Relaxed surfaces of As4Si3O12 (R3c)

Miller indices refer to the conventional cell with roughly a = 12.9 Å, c = 13.8 Å. A slab's termination, or an adsorbate's site, needn't be the most stable one. Unless it was free, the lattice is the bulk crystal's, which may come from another functional.

A (10-14) slab (32 As, 96 O and 24 Si atoms), relaxed in r2SCAN+rVV10 with the first 52 atoms held:
152
Lattice="12.9725 0 0 0 15.5793 0 0 0 26.347" pbc="T T F"
O 10.52 5.297 11.044
O 2.452 13.087 11.044
O 2.046 5.973 11.237
O 10.926 13.763 11.237
Si 2.421 4.39 11.27
Si 10.552 12.18 11.27
O 3.947 4.295 11.829
Si 11.644 6.208 11.789
O 9.025 12.084 11.829
Si 1.329 13.998 11.789
As 5.128 5.626 11.861
As 7.844 13.415 11.861
O 11.895 2.848 12.113
O 1.077 10.638 12.113
O 1.503 3.557 12.316
O 11.469 11.347 12.316
As 9.12 7.75 12.469
As 3.852 15.54 12.469
O 8.345 6.159 12.679
O 10.827 7.295 12.686
O 4.627 13.949 12.679
O 2.146 15.084 12.686
O 12.547 5.351 12.829
O 0.426 13.141 12.829
O 4.241 6.803 12.863
O 8.732 14.593 12.863
As 7.762 2.222 13.115
As 5.211 10.012 13.115
As 0 3.687 13.232
O 6.081 4.902 13.157
As 0 11.477 13.232
O 6.892 12.691 13.157
O 6.1 2.109 13.748
Si 7.578 5.189 13.725
O 6.873 9.899 13.748
Si 5.395 12.979 13.725
O 8.287 3.734 13.895
O 4.685 11.523 13.895
O 4.034 0.52 14.132
O 8.938 8.31 14.132
O 8.533 1.196 14.325
O 4.44 8.985 14.325
Si 4.066 7.402 14.357
Si 8.907 15.192 14.357
As 11.614 0.848 14.949
Si 5.157 1.431 14.877
O 2.539 7.307 14.916
As 1.358 8.638 14.949
Si 7.815 9.22 14.877
O 10.433 15.097 14.916
O 7.563 5.861 15.201
O 5.409 13.65 15.201
O 6.782 5.932 6.717
O 6.19 13.721 6.717
O 7.215 3.102 7.251
As 5.601 3.956 7.302
O 5.758 10.892 7.251
As 7.372 11.746 7.302
O 4.539 2.511 7.753
Si 6.975 6.984 7.799
O 8.434 10.3 7.753
Si 5.998 14.774 7.799
O 8.38 7.674 8.111
O 4.592 15.464 8.111
O 5.81 7.64 8.679
O 7.162 15.43 8.679
Si 4.345 1.347 8.837
Si 7.619 3.553 8.787
Si 8.628 9.136 8.837
Si 5.354 11.342 8.787
As 1.575 2.48 8.876
As 11.397 10.27 8.876
O 6.182 4.348 9.026
O 6.79 12.138 9.026
O 8.829 4.594 9.057
O 4.144 12.384 9.057
As 10.58 4.772 9.337
As 2.392 12.561 9.337
O 2.828 1.319 9.412
O 10.145 9.109 9.412
O 10.971 3.06 9.618
O 2.002 10.85 9.618
O 7.943 2.242 9.693
O 2.234 3.883 9.732
O 5.03 10.032 9.693
O 10.739 11.673 9.732
As 1.259 6.972 10.02
As 11.714 14.762 10.02
O 5.42 1.45 10.055
O 0.393 1.954 10.06
O 7.552 9.24 10.055
O 12.58 9.744 10.06
As 7.066 0.824 10.235
As 5.906 8.613 10.235
Si 11.864 2.169 10.649
O 12.57 6.88 10.64
Si 1.109 9.959 10.649
O 0.402 14.67 10.64
O 11.196 0.695 10.793
O 1.777 8.485 10.793
O 4.977 6.588 15.417
O 7.996 14.378 15.417
As 2.528 2.707 15.582
As 10.444 10.496 15.582
O 4.289 2.506 15.741
O 8.684 10.295 15.741
O 6.055 0.57 15.926
O 10.767 2.053 15.921
O 6.917 8.36 15.926
O 2.205 9.843 15.921
O 2.035 1.07 16.074
O 10.937 8.86 16.074
O 12.543 0.063 16.226
As 11.272 5.139 16.238
O 0.43 7.852 16.226
As 1.701 12.929 16.238
As 6.493 6.635 16.359
As 6.479 14.424 16.359
O 12.913 4.455 16.491
O 0.059 12.244 16.491
O 6.948 3.755 16.812
O 6.025 11.545 16.812
Si 0.995 0.248 17.002
Si 11.977 8.038 17.002
O 2.302 3.509 17.138
O 10.67 11.299 17.138
O 11.383 6.552 17.298
O 1.589 14.341 17.298
Si 10.3 2.532 17.408
O 10.399 4.155 17.434
Si 2.673 10.321 17.408
O 2.573 11.945 17.434
Si 1.019 4.333 17.716
Si 11.954 12.122 17.716
O 8.799 2.004 17.752
As 7.071 2.485 17.795
O 4.173 9.794 17.752
As 5.902 10.274 17.795
As 3.02 6.728 18.046
As 9.952 14.517 18.046
O 1.503 5.794 18.216
O 11.469 13.584 18.216
O 0.803 0.985 18.424
O 12.169 8.775 18.424
O 11.248 1.874 18.548
O 4.221 5.747 18.498
O 1.724 9.663 18.548
O 8.752 13.536 18.498
O 0.348 3.578 18.986
O 12.624 11.367 18.986
As 12.759 1.976 19.473
As 0.213 9.766 19.473

A (01-12) slab (16 As, 48 O and 12 Si atoms), relaxed in r2SCAN+rVV10 with the first 22 atoms held:
76
Lattice="8.6272 0 0 0 12.9725 0 0 0 25.0315" pbc="T T F"
O 3.969 6.912 10.613
O 8.283 12.547 10.613
O 3.891 0.406 11.165
O 8.204 6.081 11.165
Si 0.184 7.578 11.355
Si 4.497 11.881 11.355
O 6.663 1.503 11.539
O 2.349 4.983 11.539
O 1.709 7.563 11.905
O 6.023 11.895 11.905
As 7.409 0 12.086
As 3.095 6.486 12.086
O 7.916 8.287 12.516
O 3.602 11.171 12.516
As 6.303 7.762 13.053
As 1.989 11.697 13.053
O 2.363 0.387 13.576
O 6.677 6.1 13.576
As 8.574 2.634 14.221
As 4.261 3.852 14.221
O 6.452 8.533 14.633
O 2.138 10.926 14.633
As 8.467 1.354 7.634
O 8.023 12.538 7.952
O 4.245 6.598 8.069
As 4.424 4.878 8.231
O 1.323 1.473 8.356
As 0.957 9.074 8.571
As 5.416 10.411 8.657
O 7.297 2.007 8.937
O 2.951 4.559 9.004
O 2.644 8.629 8.974
Si 3.969 7.764 9.239
O 5.275 8.706 9.183
O 0.974 10.711 9.24
Si 8.236 11.649 9.264
O 7.01 10.56 9.373
As 3.455 1.358 9.718
O 0.571 4.086 9.748
O 4.87 2.518 9.789
As 7.765 5.099 9.774
O 0.124 8.283 9.905
O 4.414 11.079 9.952
Si 6.447 2.428 10.205
Si 2.071 3.985 10.294
O 2.484 2.495 10.709
O 6.77 3.977 10.69
O 8.415 4.317 14.649
O 4.065 2.155 14.795
Si 6.998 5.135 14.847
Si 2.69 1.321 14.869
O 5.885 3.956 14.921
O 1.482 2.41 15.015
O 3.394 4.857 15.342
O 3.886 8.498 15.255
O 8.212 10.729 15.291
As 6.594 11.44 15.34
As 2.318 7.615 15.478
O 7.586 1.813 15.575
Si 5.366 8.749 15.847
Si 1.114 10.476 15.818
O 2.778 0.402 16.208
O 7.137 5.97 16.208
O 1.413 8.96 16.26
O 5.641 10.323 16.275
Si 7.9 0.793 16.718
O 6.949 12.514 16.832
O 2.656 6.728 16.94
Si 3.281 5.17 16.99
O 1.305 11.418 17.145
O 5.648 7.91 17.183
O 4.847 5.337 17.505
O 0.524 0.937 17.649
As 6.259 6.325 17.728
As 2.073 12.886 17.722
O 2.483 4.094 17.777

A (11-23) slab (24 As, 72 O and 18 Si atoms), relaxed in r2SCAN+rVV10 with the first 47 atoms held:
114
Lattice="8.6272 0 0 1.126 20.2418 0 0 0 26.7178" pbc="T T F"
O 4.426 7.707 10.924
Si 8.811 3.916 11.32
O 3.489 16.633 11.474
As 3.469 10.852 11.629
As 3.095 2.665 11.722
O 5.007 11.745 11.735
O 1.709 3.751 11.845
O 3.264 14.003 11.82
O 8.283 8.897 11.975
O 9.321 13.663 12.285
Si 6.496 11.744 12.374
Si 4.497 8.053 12.505
O 7.916 4.279 12.631
O 3.891 9.545 12.735
As 7.782 14.476 12.667
As 1.073 18.616 12.713
O 2.516 11.731 12.848
Si 2.182 13.325 12.827
O 6.677 1.883 13.048
As 6.303 3.625 13.003
O 6.023 7.915 13.038
Si 3.824 17.188 12.958
O 5.224 18.015 13.038
As 5.387 19.787 13.048
O 6.829 13.085 13.236
O 3.602 7.051 13.425
O 6.663 10.496 13.397
O 2.654 18.232 13.394
As 7.409 8.901 13.509
O 9.538 20.125 13.642
O 8.74 17.517 13.735
O 6.968 19.753 13.83
Si 7.011 0.627 14.013
O 3.969 15.951 13.997
As 1.989 7.408 14.087
O 8.204 15 14.298
O 2.349 13.842 14.356
O 4.426 20.178 14.498
O 6.452 3.931 14.734
Si 8.811 16.387 14.893
O 2.363 8.862 15.047
As 2.343 3.081 15.202
O 3.881 3.974 15.309
As 3.095 15.136 15.295
O 2.138 6.232 15.393
O 1.709 16.221 15.418
O 7.157 1.126 15.549
O 5.414 15.282 7.323
As 4.459 2.295 7.521
O 4.233 3.991 7.876
As 4.737 18.686 7.998
O 2.963 1.71 8.108
O 6.152 19.729 8.529
O 0.564 1.077 8.696
O 8.448 18.241 8.692
Si 5.606 15.792 8.776
O 4.996 17.342 9.041
As 1.003 6.08 9.056
O 3.588 19.518 9.107
Si 2.078 0.831 9.207
As 7.679 1.827 9.219
O 7.187 15.856 9.296
Si 4.013 4.712 9.355
O 2.687 5.629 9.392
As 5.314 7.442 9.439
O 8.561 9.784 9.528
Si 7.421 19.279 9.45
O 5.316 5.666 9.556
As 8.742 11.466 9.933
O 6.972 0.419 9.986
O 7.001 7.624 9.967
O 4.876 14.925 9.994
As 8.275 16.989 10.034
O 8.743 5.003 10.115
O 0.994 7.482 10.157
O 4.009 3.505 10.417
Si 8.32 8.418 10.447
As 3.216 15.197 10.5
O 2.363 1.422 10.68
O 8.236 2.519 10.724
O 7.145 18.278 10.72
O 7.491 11.627 11.071
O 8.182 5.949 15.719
As 8.856 11.135 15.659
O 6.163 14.399 15.831
As 6.535 6.627 15.89
Si 5.365 3.942 15.971
Si 3.298 0.228 16.113
O 7.84 16.667 16.172
O 2.715 1.768 16.295
O 7.807 9.815 16.278
O 1.373 4.016 16.404
Si 0.994 5.598 16.379
Si 2.698 9.552 16.491
O 4.857 0.196 16.618
O 4.232 10.12 16.595
O 8.22 12.514 16.559
O 1.653 10.809 16.674
O 5.713 5.325 16.761
Si 6.844 13.322 16.895
As 6.454 15.834 16.926
O 3.554 19.393 16.885
O 5.582 2.731 16.996
As 6.279 1.093 17.101
O 5.687 12.249 17.242
O 6.736 7.606 17.333
O 2.546 8.476 17.693
Si 7.39 9.051 17.662
O 1.042 6.257 17.861
O 7.213 14.527 17.968
As 4.874 10.936 18.086
O 6.291 9.941 18.456
O 8.682 8.788 18.6
As 1.441 7.69 18.833
